Relaxed structures: R-3m Ba3V2O8(01-12) on F-43m GaAs(110)

1 cell of Ba3V2O8(01-12) on 2 of GaAs(110), with [2-1-10] along [001]; the film is strained by +2.0% and −1.8% in the plane and +0.0% along its normal. The learned potential PET-MAD placed the film on the substrate, for up to three pairs of terminations. DFT then relaxed up to 6 Å on each side of the interface, with the rest of the substrate held and the rest of the film rigid, and the same atoms of each slab alone.

The interface (24 As, 12 Ba, 24 Ga, 32 O and 8 V atoms), relaxed in r2SCAN+rVV10:
100
Lattice="0 5.6497 0 -7.9899 0 0 0 0 56" pbc="T T F"
As -4.003 1.229 7.171
As -0.008 1.229 7.171
Ga -6 2.421 7.84
Ga -2.005 2.421 7.84
Ga -3.996 0.015 9.325
Ga -0.001 0.015 9.325
As -5.995 4.246 9.425
As -2 4.246 9.425
As -3.996 1.387 11.39
As -0.001 1.387 11.39
Ga -5.992 2.811 11.422
Ga -1.998 2.811 11.422
Ga -3.995 0 13.404
Ga 0 0 13.404
As -5.992 4.237 13.404
As -1.998 4.237 13.404
As -3.995 1.412 15.401
As 0 1.412 15.401
Ga -5.992 2.825 15.401
Ga -1.998 2.825 15.401
Ga -3.995 0 17.399
Ga 0 0 17.399
As -5.992 4.237 17.399
As -1.998 4.237 17.399
As -3.995 1.412 19.396
As 0 1.412 19.396
Ga -5.992 2.825 19.396
Ga -1.998 2.825 19.396
Ga -3.995 0 21.394
Ga 0 0 21.394
As -5.992 4.237 21.394
As -1.998 4.237 21.394
As -3.995 1.412 23.391
As 0 1.412 23.391
Ga -5.992 2.825 23.391
Ga -1.998 2.825 23.391
Ga -3.966 0.013 25.399
As -2 4.216 25.397
As -5.987 4.27 25.351
Ga -0.025 5.644 25.4
Ga -6.028 2.795 27.272
As -0.014 1.413 27.411
As -3.976 1.463 27.4
Ga -1.953 2.906 27.471
Ga -4.094 5.425 29.149
As -6.075 3.99 29.328
Ga -7.874 5.583 29.364
As -1.911 4.255 29.513
O -4.579 0.474 30.991
O -7.448 0.583 31.234
Ba -3.972 3.008 31.491
V -5.936 0.334 32.055
Ba -0.14 3.021 32.99
O -5.85 4.551 32.984
O -2.416 1.63 33.054
O -2.451 4.401 33.107
O -5.776 1.601 33.181
V -2.243 0.205 33.965
O -0.693 0.207 34.674
Ba -4.032 3.05 35.005
O -3.485 0.226 35.158
O -6.905 3.074 35.497
Ba -6.295 0.225 35.674
O -1.679 3.014 36.115
V -0.105 3.04 36.749
O -4.583 1.702 37.404
O -4.621 4.455 37.431
Ba -2.257 0.235 37.581
O -7.877 1.653 37.737
O -7.934 4.404 37.766
V -4.413 3.066 38.419
O -2.871 3.016 39.142
Ba -6.211 0.222 39.444
O -5.625 3.099 39.633
O -1.047 0.192 40.042
Ba -0.461 3.059 40.235
O -3.803 0.248 40.542
V -2.258 0.215 41.259
O -6.774 1.63 41.94
O -6.736 4.527 41.914
Ba -4.41 3.06 42.091
O -2.04 4.478 42.246
O -2.097 1.579 42.276
V -6.566 0.241 42.929
O -5.023 0.249 43.63
Ba -0.396 3.052 43.996
O -7.784 0.223 44.144
O -3.234 3.065 44.583
Ba -2.634 0.229 44.709
O -5.971 3.063 45.078
V -4.431 3.056 45.819
Ba -6.573 0.229 46.5
O -0.991 1.621 46.541
O -0.987 4.482 46.528
O -4.218 1.607 46.706
O -4.218 4.499 46.716
V -0.725 3.057 47.503
O -7.12 3.06 47.982
Ba -2.559 0.22 48.231
O -1.837 3.079 48.788

The strained slab of R-3m Ba3V2O8(01-12) alone (12 Ba, 32 O and 8 V atoms), relaxed in r2SCAN+rVV10:
52
Lattice="0 5.6497 0 -7.9899 0 0 0 0 32" pbc="T T F"
O -4.818 5.644 7.049
Ba -4.083 3.022 7.586
O -7.51 5.399 7.805
V -5.951 0.1 8.306
O -5.813 1.658 9.098
O -2.419 1.702 9.133
O -2.492 4.461 9.142
Ba -0.093 3.201 9.36
O -5.584 4.493 9.45
V -2.239 0.249 10.029
O -0.693 0.17 10.757
Ba -3.999 3.072 11.141
O -3.434 0.281 11.269
O -6.836 3.068 11.714
Ba -6.25 0.254 11.835
O -1.613 3.037 12.216
V -0.072 3.057 12.922
O -4.55 1.719 13.577
O -4.588 4.471 13.603
Ba -2.224 0.252 13.754
O -7.844 1.67 13.909
O -7.901 4.42 13.939
V -4.38 3.083 14.592
O -2.838 3.033 15.315
Ba -6.178 0.238 15.617
O -5.592 3.115 15.806
O -1.015 0.209 16.214
Ba -0.429 3.076 16.408
O -3.771 0.265 16.715
V -2.225 0.232 17.432
O -6.741 1.647 18.113
O -6.703 4.544 18.087
Ba -4.377 3.077 18.264
O -2.064 1.595 18.448
O -2.007 4.495 18.419
V -6.533 0.258 19.101
O -4.99 0.266 19.803
Ba -0.363 3.068 20.169
O -7.751 0.239 20.316
O -3.201 3.082 20.755
Ba -2.602 0.246 20.881
O -5.938 3.079 21.251
V -4.399 3.073 21.992
Ba -6.54 0.245 22.672
O -0.959 1.637 22.714
O -0.954 4.499 22.701
O -4.185 1.624 22.879
O -4.185 4.516 22.889
V -0.692 3.073 23.675
O -7.088 3.076 24.154
Ba -2.526 0.237 24.404
O -1.804 3.096 24.96
